Relaxed structures from a DFT study of an N dangling bond (backed by two Si and one Ga) near the interface of Si3N4 on the polar faces of Al0.25Ga0.75N

They can include metastable forms and reference structures, such as a clean host or a free molecule. Learned potentials proposed many of the starting structures, and made any amorphous part.

A periodic cell (Al20Ga55H20N146Si50, net moment 1 μB), relaxed in r2SCAN:
291
Lattice="11.4786 0 0 -0.4415 11.4701 0 -0.3003 -0.2072 23.7841" pbc="T T T"
H 7.283 10.323 0.017
N 10.197 1.201 0.476
N 0.041 6.632 0.539
N 9.172 4.408 0.679
N 6.99 1.982 0.782
N 3.832 2.716 0.833
N 0.749 3.523 0.839
N 6.089 5.027 0.763
N 2.126 8.901 0.839
N 10.564 9.683 0.818
N 4.304 11.081 0.775
N 1.637 0.419 0.945
N 3.101 5.807 0.944
N 8.304 7.374 0.917
N 5.244 8.045 0.907
N 7.47 10.425 1.004
Ga 8.742 2.499 1.241
Ga 10.141 7.86 1.328
Al 9.251 10.971 1.313
Ga 6.537 0.279 1.422
Ga 3.36 0.896 1.438
Al 0.405 1.68 1.355
Ga 5.688 3.19 1.396
Ga 10.95 4.874 1.397
Ga 7.835 5.574 1.441
Al 4.764 6.272 1.446
Ga 1.791 7.051 1.372
Al 0.841 10.191 1.413
Ga 2.579 4.099 1.454
Ga 6.987 8.635 1.54
Ga 3.902 9.333 1.494
N 9.231 10.941 3.231
N 0.362 1.758 3.271
N 8.793 2.518 3.251
N 10.968 4.85 3.31
N 10.106 7.847 3.288
N 0.865 10.081 3.324
N 6.53 0.21 3.37
N 3.494 0.958 3.385
N 5.664 3.325 3.356
N 2.579 4.06 3.403
N 7.827 5.552 3.365
N 4.827 6.334 3.369
N 1.739 7.118 3.371
N 6.95 8.618 3.448
N 3.9 9.326 3.42
Ga 1.688 0.449 3.923
Ga 10.102 1.246 3.941
Ga 7.001 2.018 3.93
Ga 9.205 4.291 3.948
Al 3.045 5.834 3.923
Ga 10.551 9.654 3.929
Ga 3.905 2.758 3.989
Ga 0.808 3.522 3.965
Al 6.09 5.062 3.971
Ga -0.03 6.614 3.989
Ga 8.336 7.348 3.973
Al 5.219 8.084 4.013
Al 2.14 8.861 3.998
Ga 7.459 10.439 3.968
Ga 4.348 11.148 4.036
N 3.003 5.85 5.85
N 1.702 0.466 5.898
N 10.105 1.234 5.893
N 6.993 1.964 5.903
N 3.9 2.755 5.933
N 0.781 3.55 5.921
N 9.258 4.307 5.898
N 6.111 5.051 5.856
N -0.025 6.566 5.941
N 8.342 7.368 5.909
N 5.195 8.138 5.894
N 2.17 8.861 5.902
N 10.544 9.659 5.88
N 7.428 10.463 5.92
N 4.375 11.136 5.99
Al 6.555 0.219 6.535
Ga 8.77 2.505 6.511
Ga 5.675 3.267 6.532
Ga 2.575 4.058 6.524
Al 10.989 4.81 6.519
Ga 7.879 5.566 6.494
Ga 4.779 6.327 6.517
Al 1.726 7.103 6.493
Ga 10.119 7.883 6.534
Ga 6.983 8.65 6.504
Al 3.899 9.374 6.529
Ga 9.219 10.922 6.543
Ga 3.461 0.969 6.571
Ga 0.391 1.744 6.563
Ga 0.836 10.152 6.558
N 6.547 0.224 8.442
N 11.001 4.801 8.413
N 7.834 5.564 8.428
N 1.733 7.107 8.383
N 6.952 8.634 8.447
N 3.93 9.342 8.425
N 3.436 1.007 8.545
N 0.43 1.706 8.535
N 8.77 2.51 8.451
N 5.637 3.296 8.491
N 2.62 4.014 8.487
N 4.833 6.326 8.476
N 10.115 7.924 8.475
N 0.853 10.203 8.534
N 9.223 10.922 8.489
Ga 9.209 4.323 9.023
Al 6.116 5.045 9.048
Ga -0.034 6.613 9.029
Ga 8.324 7.37 9.014
Al 5.231 8.099 9.032
Ga 10.096 1.237 9.121
Ga 6.992 2.014 9.083
Al 3.909 2.77 9.106
Ga 0.846 3.527 9.133
Ga 3.026 5.824 9.09
Ga 2.158 8.866 9.121
Ga 7.447 10.414 9.09
Ga 4.328 11.141 9.075
Al 1.726 0.462 9.18
Ga 10.562 9.708 9.211
N 9.201 4.329 10.94
N 6.136 5.018 10.941
N 8.352 7.395 10.922
N 5.216 8.097 10.918
N 3.916 2.778 11.017
N 2.97 5.85 11.037
N -0.011 6.653 10.95
N 7.45 10.416 11.04
N 4.29 11.061 11.047
N 1.714 0.468 11.126
N 10.084 1.302 11.052
N 7.049 2.006 11.051
N 0.823 3.509 11.129
N 2.187 8.817 11.088
N 10.566 9.774 11.222
Ga 10.968 4.88 11.53
Ga 6.525 0.199 11.565
Al 8.804 2.589 11.565
Ga 5.69 3.256 11.642
Ga 7.872 5.635 11.581
Ga 4.789 6.283 11.553
Ga 10.107 7.919 11.607
Ga 6.993 8.611 11.559
Al 3.933 9.266 11.617
Ga 3.504 0.988 11.673
Al 0.352 1.724 11.657
Al 1.672 7.079 11.679
Ga 2.597 4.074 11.785
Ga 0.941 10.117 11.891
Ga 9.136 11.047 11.868
H 0.235 1.543 13.231
N 6.112 0.08 13.413
H 3.917 1.214 13.353
N 8.942 2.972 13.363
N 10.789 5.206 13.456
N 8.069 5.79 13.495
N 4.992 6.124 13.452
N 1.395 7.153 13.549
N 9.998 7.819 13.495
N 6.978 8.302 13.451
N 4.061 8.705 13.565
N 8.929 0.069 13.667
N 5.552 3.17 13.717
N 2.937 4.272 13.659
N 1.582 9.836 13.828
H -0.03 4.531 13.878
Si 9.135 4.578 13.938
H 6.523 3.375 13.976
Si 8.401 7.433 14.007
Si 5.491 7.624 14.044
H 4.238 9.623 13.999
Si -0.215 6.842 14.119
Si 4.541 4.668 14.204
H 0.423 2.642 14.29
Si 2.378 8.342 14.323
Si 5.381 1.333 14.389
Si 8.871 1.648 14.427
Si 7.004 11.139 14.443
N 7.19 1.361 15.038
N 0.526 3.377 15.004
Si 2.149 3.884 15.117
Si 0.868 10.59 15.12
N 1.472 0.801 15.361
N 9.181 4.33 15.604
N 10.661 10.591 15.557
N 10.037 1.819 15.73
N 3.356 2.705 15.69
N 8.464 7.862 15.715
N 4.594 0.417 15.763
N 5.689 7.646 15.755
N 6.562 10.171 15.759
N 4.685 4.823 15.937
N -0.387 6.791 15.871
Si 10.578 3.435 16.018
N 2.804 8.038 16.009
Si -0.181 0.759 16.099
Si 2.957 1.155 16.152
H 9.056 5.133 16.205
N 1.933 5.237 16.245
Si 7.033 8.59 16.29
Si 4.368 7.913 16.748
Si 4.513 3.33 16.823
Si 9.807 7.594 16.752
N 1.306 10.042 16.77
Si 5.248 10.848 16.757
H 6.398 2.053 16.914
Si 0.481 5.734 17.003
Si 3.426 5.384 17.051
Si -0.353 10.194 17.169
N 4.25 9.556 17.394
N 11.049 4.19 17.461
Si 2.513 9.158 17.461
N 5.671 2.348 17.563
H 6.804 6.047 17.686
N 2.549 1.35 17.796
N 10.318 8.906 17.813
N -0.174 0.317 17.854
N 9.393 6.436 17.94
N 6.845 0.119 18.01
N 3.477 3.988 18.043
N 4.045 6.687 17.951
N 7.081 8.769 18.002
H 1.952 0.636 18.186
N 0.603 6.727 18.444
H 8.711 2.136 18.547
Si 7.922 5.991 18.641
Si 7.365 10.359 18.729
Si 2.651 2.727 18.795
Si 10.048 3.878 18.903
Si 5.903 1.268 19.001
N 9.623 2.2 18.99
N 8.343 4.425 19.189
Si 10.56 6.506 19.225
N 2.102 8.838 19.196
Si 10.348 0.679 19.274
N 8.966 10.664 19.368
Si 10.104 9.29 19.504
Si 6.495 8.124 19.566
Si 4.267 6.272 19.675
N 4.97 -0.068 19.804
N 1.283 3.022 19.828
Si 1.599 7.257 19.794
N 10.915 4.969 19.932
N 3.8 2.298 19.974
N 5.417 4.898 20.013
N 2.56 5.85 20.131
N 7.492 6.86 20.096
N 4.888 7.919 20.121
N 6.39 2.474 20.215
N 9.896 7.763 20.178
N 6.629 9.754 20.168
Si 7.101 4.043 20.288
N 2.132 0.313 20.369
Si 1.71 10.057 20.438
Si 1.111 4.648 20.47
N -0.035 9.883 20.46
Si 3.765 0.737 20.648
Si 4.885 3.366 20.605
Si 4.774 9.731 20.656
Si 1.116 1.589 20.913
N 10.978 0.929 21.001
H -0.393 10.699 20.975
Si 8.686 7.368 21.322
N 0.702 7.362 21.417
H 0.162 8.227 21.374
N 3.133 9.874 21.531
Si 7.254 10.091 21.767
N 8.36 0.28 22.019
N 7.343 4.315 22.029
N 0.766 4.826 22.184
N 9.54 6.026 22.219
N 8.196 8.742 22.174
N 4.068 0.94 22.327
N 4.504 3.643 22.264
N 5.525 10.145 22.259
H 7.559 0.821 22.364
Si 9.802 1.253 22.373
N 1.661 2.292 22.398
N 10.103 3.033 22.38
H 5.469 6.138 22.388
Si -0.168 6.24 22.502
Si 8.953 4.401 22.686
Si 5.761 4.747 22.793
Si 4.046 10.827 22.809
Si 3.418 2.41 22.896
Si 0.365 3.347 22.899
H 1.901 8.675 23.601
H 10.216 9.455 23.578
H 7.946 7.327 23.689
H 4.973 7.898 23.67

A periodic cell (Al20Ga55H20N146Si50, net moment 1 μB), relaxed in r2SCAN:
291
Lattice="11.4786 0 0 -0.4415 11.4701 0 -0.3003 -0.2072 23.7841" pbc="T T T"
H 7.268 10.314 0.016
N 10.196 1.203 0.471
N 0.042 6.633 0.539
N 9.172 4.41 0.679
N 6.988 1.982 0.776
N 3.831 2.717 0.832
N 0.749 3.523 0.836
N 6.088 5.029 0.766
N 2.124 8.9 0.836
N 10.56 9.682 0.815
N 4.301 11.084 0.771
N 1.634 0.418 0.938
N 3.1 5.807 0.94
N 8.301 7.372 0.917
N 5.241 8.044 0.906
N 7.465 10.424 1
Ga 8.739 2.499 1.241
Ga 10.138 7.859 1.33
Al 9.247 10.969 1.308
Ga 6.535 0.28 1.421
Ga 3.356 0.896 1.435
Al 0.403 1.68 1.352
Ga 5.687 3.189 1.397
Ga 10.95 4.873 1.399
Ga 7.834 5.573 1.446
Al 4.761 6.271 1.449
Ga 1.791 7.05 1.374
Al 0.837 10.19 1.408
Ga 2.578 4.1 1.456
Ga 6.985 8.633 1.541
Ga 3.9 9.333 1.491
N 8.787 2.515 3.248
N 9.224 10.937 3.225
N 0.355 1.755 3.267
N 10.962 4.845 3.31
N 10.1 7.842 3.288
N 0.858 10.076 3.318
N 6.524 0.206 3.366
N 3.487 0.955 3.38
N 5.659 3.321 3.354
N 2.573 4.056 3.403
N 7.822 5.547 3.367
N 4.821 6.328 3.37
N 1.733 7.112 3.369
N 6.945 8.612 3.448
N 3.894 9.32 3.416
Ga 1.681 0.444 3.919
Ga 10.094 1.241 3.939
Ga 6.995 2.013 3.931
Al 3.039 5.828 3.926
Ga 10.544 9.649 3.927
Ga 3.9 2.753 3.988
Ga 0.802 3.517 3.965
Ga 9.199 4.285 3.951
Al 6.084 5.056 3.974
Ga -0.036 6.609 3.991
Ga 8.329 7.343 3.977
Al 5.213 8.078 4.013
Al 2.134 8.856 3.995
Ga 7.453 10.434 3.967
Ga 4.341 11.143 4.032
N 1.689 0.457 5.89
N 10.093 1.225 5.889
N 6.984 1.955 5.9
N 3.892 2.748 5.93
N 0.771 3.542 5.92
N 9.248 4.297 5.9
N 6.102 5.04 5.859
N 2.995 5.841 5.852
N -0.034 6.557 5.942
N 8.332 7.358 5.912
N 5.187 8.127 5.893
N 2.16 8.849 5.897
N 10.531 9.65 5.877
N 7.418 10.454 5.917
N 4.365 11.126 5.982
Al 6.545 0.21 6.532
Ga 8.758 2.495 6.515
Ga 5.667 3.255 6.536
Ga 2.566 4.048 6.524
Al 10.978 4.8 6.522
Ga 7.87 5.555 6.498
Ga 4.771 6.317 6.52
Al 1.717 7.093 6.495
Ga 10.109 7.874 6.535
Ga 6.974 8.643 6.507
Al 3.889 9.363 6.525
Ga 9.207 10.914 6.544
Ga 3.449 0.959 6.563
Ga 0.378 1.734 6.558
Ga 0.824 10.142 6.551
N 6.533 0.211 8.433
N 10.986 4.789 8.417
N 7.821 5.549 8.433
N 1.723 7.09 8.386
N 6.941 8.623 8.448
N 3.917 9.325 8.414
N 3.417 0.996 8.525
N 0.412 1.697 8.525
N 8.753 2.496 8.454
N 5.627 3.279 8.496
N 2.608 4.001 8.488
N 4.822 6.31 8.482
N 10.102 7.911 8.476
N 0.838 10.185 8.521
N 9.207 10.912 8.489
Ga 9.193 4.304 9.03
Ga -0.046 6.601 9.029
Ga 8.311 7.357 9.015
Al 5.219 8.088 9.03
Ga 10.081 1.226 9.126
Ga 6.98 1.988 9.097
Al 3.895 2.747 9.1
Ga 0.832 3.511 9.126
Al 6.104 5.027 9.053
Ga 3.016 5.808 9.091
Ga 2.147 8.856 9.114
Ga 7.428 10.407 9.099
Ga 4.309 11.131 9.069
Al 1.709 0.447 9.166
Ga 10.547 9.698 9.208
N 9.187 4.307 10.949
N 8.338 7.376 10.924
N 5.203 8.079 10.919
N 3.9 2.753 11.007
N 6.124 4.996 10.952
N -0.021 6.639 10.952
N 7.427 10.407 11.045
N 4.258 11.044 11.005
N 1.672 0.444 11.083
N 10.07 1.295 11.056
N 7.033 1.974 11.068
N 0.816 3.497 11.131
N 2.963 5.828 11.056
N 2.173 8.798 11.084
N 10.543 9.758 11.217
Ga 10.953 4.864 11.527
Ga 6.468 0.157 11.615
Al 0.342 1.702 11.649
Al 8.786 2.566 11.593
Ga 5.672 3.217 11.621
Ga 7.864 5.617 11.584
Ga 4.786 6.27 11.553
Ga 10.092 7.908 11.6
Ga 6.983 8.602 11.556
Al 3.922 9.267 11.604
Ga 3.457 0.943 11.715
Ga 2.604 4.033 11.741
Al 1.662 7.066 11.675
Ga 0.92 10.109 11.863
Ga 9.111 11.044 11.876
H 0.258 1.565 13.232
H 3.598 1.109 13.282
N 6.036 -0.015 13.437
N 8.927 2.968 13.388
N 6.971 8.279 13.445
N 10.775 5.206 13.452
N 8.054 5.779 13.505
N 4.983 6.109 13.465
N 9.991 7.808 13.492
N 1.408 7.117 13.56
N 4.053 8.688 13.558
N 8.929 0.086 13.664
N 5.58 3.135 13.75
N 2.987 4.246 13.697
N 1.558 9.805 13.821
H 6.567 3.364 13.933
H -0.046 4.53 13.869
Si 9.126 4.57 13.947
H 4.262 9.631 13.934
Si 8.393 7.425 14.008
Si 5.485 7.631 14.046
Si -0.223 6.835 14.117
Si 4.623 4.649 14.243
H 0.448 2.673 14.289
Si 2.384 8.337 14.322
Si 6.998 11.177 14.425
Si 5.664 1.321 14.469
Si 8.853 1.65 14.482
N 0.533 3.417 15
Si 0.88 10.591 15.112
N 7.27 1.377 15.159
Si 2.122 3.946 15.17
N 1.51 0.804 15.354
N 9.191 4.347 15.617
N 10.676 10.614 15.553
N 10.083 1.839 15.738
N 3.315 2.787 15.724
N 8.465 7.864 15.714
N 4.65 0.506 15.773
N 5.694 7.653 15.755
N 6.584 10.184 15.76
N -0.383 6.803 15.872
Si 10.586 3.452 16.026
N 4.732 4.84 15.963
N 2.815 8.043 16.013
Si -0.15 0.776 16.096
Si 3.006 1.173 16.108
H 9.07 5.155 16.212
N 1.95 5.288 16.264
Si 7.04 8.609 16.284
Si 4.382 7.943 16.748
Si 9.807 7.607 16.751
N 1.312 10.044 16.762
Si 5.284 10.879 16.755
H 6.435 2.075 16.917
Si 4.56 3.361 16.856
Si 0.479 5.765 17.016
Si 3.452 5.417 17.065
Si -0.343 10.204 17.163
N 4.256 9.59 17.375
N 11.071 4.211 17.464
Si 2.524 9.177 17.459
N 5.706 2.373 17.578
H 6.814 6.054 17.688
N 2.579 1.378 17.763
N 10.322 8.919 17.808
N -0.139 0.328 17.858
N 9.402 6.449 17.944
N 6.859 0.129 18.026
N 3.49 4.008 18.043
N 4.07 6.714 17.958
N 7.086 8.777 18.003
H 1.882 0.709 18.074
H 8.764 2.14 18.46
N 0.606 6.749 18.452
Si 7.93 6.001 18.644
Si 7.377 10.368 18.73
Si 2.664 2.737 18.794
Si 10.06 3.891 18.905
Si 5.926 1.277 19.01
N 9.639 2.211 18.976
N 8.355 4.436 19.192
Si 10.564 6.521 19.233
N 2.116 8.852 19.193
Si 10.363 0.691 19.269
N 8.981 10.677 19.361
Si 10.115 9.303 19.501
Si 6.506 8.136 19.568
Si 4.281 6.292 19.685
N 4.983 -0.054 19.807
N 1.295 3.035 19.819
Si 1.608 7.274 19.798
N 10.926 4.982 19.933
N 3.814 2.311 19.967
N 5.423 4.909 20.012
N 2.57 5.864 20.125
N 7.499 6.869 20.098
N 4.899 7.935 20.129
N 6.401 2.484 20.227
N 9.901 7.779 20.182
N 6.643 9.764 20.17
N 2.143 0.331 20.349
Si 7.114 4.051 20.292
Si 1.721 10.074 20.429
Si 1.12 4.66 20.47
N -0.023 9.895 20.458
Si 3.774 0.75 20.643
Si 4.896 3.376 20.61
Si 4.785 9.747 20.656
Si 1.125 1.6 20.906
N 10.986 0.943 20.994
H -0.383 10.708 20.973
Si 8.692 7.38 21.326
N 0.709 7.372 21.419
H 0.172 8.239 21.378
N 3.139 9.89 21.525
Si 7.261 10.102 21.771
N 8.366 0.29 22.013
N 7.347 4.327 22.032
N 0.774 4.833 22.183
N 9.546 6.034 22.217
N 8.201 8.752 22.178
N 4.071 0.951 22.323
N 4.506 3.653 22.265
N 5.531 10.159 22.259
H 7.565 0.831 22.36
Si 9.806 1.262 22.372
N 1.666 2.301 22.391
N 10.107 3.042 22.377
H 5.47 6.144 22.392
Si -0.163 6.247 22.504
Si 8.956 4.41 22.689
Si 5.763 4.754 22.798
Si 4.049 10.837 22.807
Si 3.421 2.418 22.896
Si 0.368 3.354 22.897
H 1.898 8.671 23.598
H 10.208 9.451 23.575
H 7.943 7.322 23.69
H 4.971 7.894 23.669

A periodic cell (Al20Ga55H20N146Si50, charge -1), relaxed in HSE06:
291
Lattice="11.4786 0 0 -0.4415 11.4701 0 -0.3003 -0.2072 23.7841" pbc="T T T"
H 7.296 10.318 0.016
N 10.198 1.203 0.473
N 0.039 6.633 0.532
N 9.173 4.41 0.675
N 6.992 1.982 0.797
N 3.832 2.717 0.827
N 0.751 3.524 0.833
N 6.09 5.029 0.76
N 2.123 8.902 0.843
N 10.563 9.683 0.825
N 4.306 11.077 0.765
N 8.305 7.375 0.916
N 5.244 8.043 0.911
N 1.636 0.417 0.955
N 3.1 5.808 0.959
N 7.471 10.422 1.003
Ga 8.745 2.499 1.24
Ga 10.14 7.859 1.332
Al 9.251 10.972 1.317
Ga 6.537 0.275 1.419
Ga 3.363 0.895 1.43
Al 0.405 1.68 1.354
Ga 5.687 3.193 1.392
Ga 10.951 4.874 1.391
Ga 7.834 5.575 1.439
Ga 1.787 7.052 1.373
Al 0.838 10.191 1.422
Ga 2.579 4.096 1.454
Al 4.764 6.269 1.451
Ga 6.988 8.633 1.542
Ga 3.9 9.332 1.492
N 8.791 2.517 3.249
N 9.226 10.939 3.232
N 0.357 1.758 3.269
N 10.963 4.849 3.304
N 10.101 7.843 3.291
N 0.86 10.077 3.328
N 6.526 0.206 3.366
N 3.493 0.956 3.377
N 5.661 3.323 3.351
N 2.574 4.056 3.4
N 7.825 5.549 3.362
N 4.825 6.33 3.371
N 1.731 7.114 3.368
N 6.947 8.615 3.448
N 3.896 9.322 3.417
Ga 1.686 0.448 3.917
Ga 10.097 1.244 3.941
Ga 6.997 2.014 3.927
Al 3.04 5.831 3.92
Ga 10.545 9.649 3.933
Ga 3.903 2.756 3.987
Ga 0.802 3.523 3.964
Ga 9.201 4.288 3.951
Al 6.087 5.057 3.974
Ga -0.035 6.609 3.994
Ga 8.329 7.343 3.979
Al 5.215 8.08 4.015
Al 2.137 8.855 3.998
Ga 7.452 10.436 3.97
Ga 4.344 11.145 4.035
N 2.997 5.844 5.845
N 1.692 0.461 5.888
N 10.094 1.228 5.889
N 6.986 1.959 5.896
N 3.893 2.751 5.926
N 0.772 3.546 5.915
N 9.25 4.301 5.897
N 6.105 5.043 5.856
N -0.034 6.561 5.94
N 8.333 7.362 5.912
N 5.191 8.13 5.891
N 2.162 8.853 5.896
N 10.532 9.652 5.879
N 7.421 10.456 5.917
N 4.367 11.13 5.981
Al 6.547 0.214 6.536
Ga 8.759 2.498 6.518
Ga 5.667 3.258 6.537
Ga 2.567 4.052 6.524
Al 10.98 4.803 6.526
Ga 7.871 5.559 6.502
Ga 4.772 6.321 6.519
Al 1.72 7.095 6.495
Ga 10.11 7.877 6.542
Ga 6.974 8.647 6.511
Al 3.893 9.366 6.527
Ga 3.451 0.965 6.566
Ga 0.381 1.738 6.56
Ga 0.827 10.147 6.553
Ga 9.208 10.918 6.55
N 6.535 0.217 8.433
N 10.988 4.792 8.416
N 7.824 5.553 8.432
N 1.724 7.096 8.381
N 6.943 8.628 8.449
N 3.919 9.329 8.412
N 3.42 1.001 8.521
N 0.412 1.702 8.521
N 8.753 2.5 8.453
N 5.629 3.284 8.489
N 2.609 4.008 8.479
N 4.825 6.315 8.474
N 10.103 7.915 8.478
N 0.839 10.189 8.518
N 9.207 10.915 8.492
Ga 9.195 4.307 9.036
Ga -0.043 6.605 9.033
Ga 8.311 7.36 9.024
Al 5.221 8.091 9.035
Ga 10.082 1.231 9.128
Ga 6.979 1.996 9.104
Al 3.895 2.757 9.107
Ga 0.839 3.516 9.133
Al 6.104 5.032 9.058
Ga 3.018 5.815 9.095
Ga 2.15 8.86 9.117
Ga 7.426 10.413 9.108
Ga 4.311 11.136 9.074
Al 1.711 0.453 9.166
Ga 10.549 9.704 9.219
N 6.124 4.998 10.948
N 8.339 7.379 10.927
N 5.206 8.083 10.918
N 3.898 2.764 11
N 9.191 4.312 10.951
N 2.962 5.841 11.038
N -0.021 6.642 10.951
N 4.26 11.049 11.003
N 1.674 0.447 11.074
N 10.069 1.298 11.052
N 7.032 1.98 11.067
N 0.818 3.501 11.121
N 2.174 8.808 11.08
N 7.424 10.411 11.051
N 10.544 9.763 11.222
Ga 10.961 4.864 11.534
Ga 6.467 0.167 11.628
Al 0.346 1.708 11.641
Al 8.786 2.57 11.597
Ga 5.664 3.223 11.64
Ga 7.86 5.618 11.591
Ga 4.78 6.271 11.562
Ga 10.095 7.91 11.609
Ga 6.982 8.603 11.566
Al 3.924 9.27 11.606
Ga 3.458 0.96 11.709
Al 1.666 7.073 11.68
Ga 2.6 4.054 11.784
Ga 0.926 10.118 11.873
Ga 9.106 11.053 11.884
H 0.263 1.532 13.219
H 3.595 1.111 13.281
N 6.018 0.004 13.445
N 8.938 2.97 13.387
N 6.974 8.272 13.45
N 10.796 5.202 13.457
N 8.075 5.776 13.501
N 5.004 6.1 13.458
N 9.992 7.806 13.496
N 1.393 7.156 13.551
N 4.057 8.685 13.555
N 8.909 0.099 13.665
N 5.56 3.135 13.735
N 2.944 4.278 13.66
N 1.575 9.831 13.822
H -0.025 4.531 13.883
Si 9.146 4.571 13.943
H 4.273 9.624 13.932
H 6.534 3.38 13.95
Si 8.396 7.417 14.008
Si 5.488 7.61 14.041
Si -0.216 6.839 14.115
Si 4.546 4.645 14.215
H 0.45 2.65 14.305
Si 2.384 8.351 14.315
Si 6.976 11.201 14.432
Si 5.629 1.34 14.484
Si 8.844 1.66 14.489
N 0.548 3.394 15.006
Si 2.166 3.901 15.125
Si 0.893 10.601 15.119
N 7.255 1.39 15.16
N 1.508 0.807 15.377
N 9.211 4.341 15.61
N 10.687 10.612 15.553
N 10.083 1.832 15.74
N 3.358 2.743 15.713
N 8.465 7.859 15.715
N 4.647 0.481 15.79
N 5.696 7.651 15.752
N 6.584 10.188 15.761
N 4.695 4.834 15.948
N -0.384 6.794 15.87
Si 10.603 3.443 16.016
N 2.814 8.048 16.008
Si -0.143 0.775 16.1
Si 3.003 1.18 16.144
H 9.091 5.143 16.209
N 1.941 5.252 16.256
Si 7.037 8.611 16.272
Si 9.81 7.598 16.745
Si 4.381 7.93 16.742
Si 4.526 3.343 16.84
N 1.315 10.043 16.768
Si 5.278 10.87 16.754
H 6.407 2.058 16.912
Si 0.483 5.744 17.003
Si 3.435 5.396 17.053
Si -0.341 10.201 17.16
Si 2.529 9.167 17.449
N 4.261 9.572 17.382
N 11.061 4.206 17.465
N 5.69 2.368 17.579
H 6.809 6.059 17.694
N 2.577 1.363 17.794
N 10.325 8.912 17.803
N -0.153 0.317 17.858
N 9.403 6.442 17.941
N 6.849 0.124 18.029
N 4.052 6.704 17.95
N 7.086 8.777 17.997
N 3.494 4.011 18.065
H 1.976 0.647 18.17
N 0.606 6.738 18.444
H 8.769 2.139 18.466
Si 7.932 6 18.642
Si 7.371 10.365 18.723
Si 2.665 2.737 18.794
Si 10.06 3.891 18.899
Si 5.914 1.282 18.996
N 9.641 2.21 18.983
N 8.353 4.437 19.196
Si 10.566 6.518 19.225
N 2.115 8.844 19.189
Si 10.362 0.685 19.265
N 8.976 10.671 19.362
Si 10.113 9.3 19.489
Si 6.501 8.132 19.554
Si 4.272 6.284 19.666
N 4.981 -0.053 19.809
N 1.292 3.035 19.826
Si 1.604 7.266 19.784
N 10.924 4.981 19.933
N 3.796 2.309 19.992
N 5.423 4.913 20.031
N 2.564 5.864 20.131
N 7.497 6.869 20.094
N 4.896 7.931 20.116
N 6.39 2.49 20.22
N 9.899 7.777 20.175
N 6.638 9.758 20.164
Si 7.102 4.059 20.286
N 2.138 0.321 20.365
N -0.023 9.89 20.447
Si 1.721 10.065 20.422
Si 1.119 4.662 20.463
Si 3.771 0.742 20.648
Si 4.891 3.373 20.607
Si 4.786 9.748 20.643
Si 1.127 1.603 20.902
N 10.987 0.939 20.997
H -0.379 10.705 20.958
Si 8.688 7.377 21.314
N 0.697 7.364 21.403
H 0.152 8.224 21.351
N 3.144 9.89 21.517
Si 7.262 10.092 21.76
N 8.375 0.276 22.022
N 7.347 4.324 22.029
N 0.769 4.83 22.181
N 9.54 6.031 22.214
N 8.194 8.741 22.177
H 7.57 0.822 22.343
N 4.067 0.943 22.329
N 4.509 3.646 22.267
N 5.534 10.154 22.25
Si 9.812 1.255 22.369
N 1.665 2.299 22.394
N 10.106 3.035 22.383
H 5.466 6.142 22.393
Si -0.171 6.24 22.488
Si 8.956 4.407 22.684
Si 5.764 4.751 22.786
Si 4.053 10.83 22.797
Si 3.42 2.415 22.888
Si 0.366 3.35 22.892
H 1.89 8.682 23.607
H 10.214 9.458 23.587
H 7.953 7.333 23.691
H 4.974 7.888 23.676
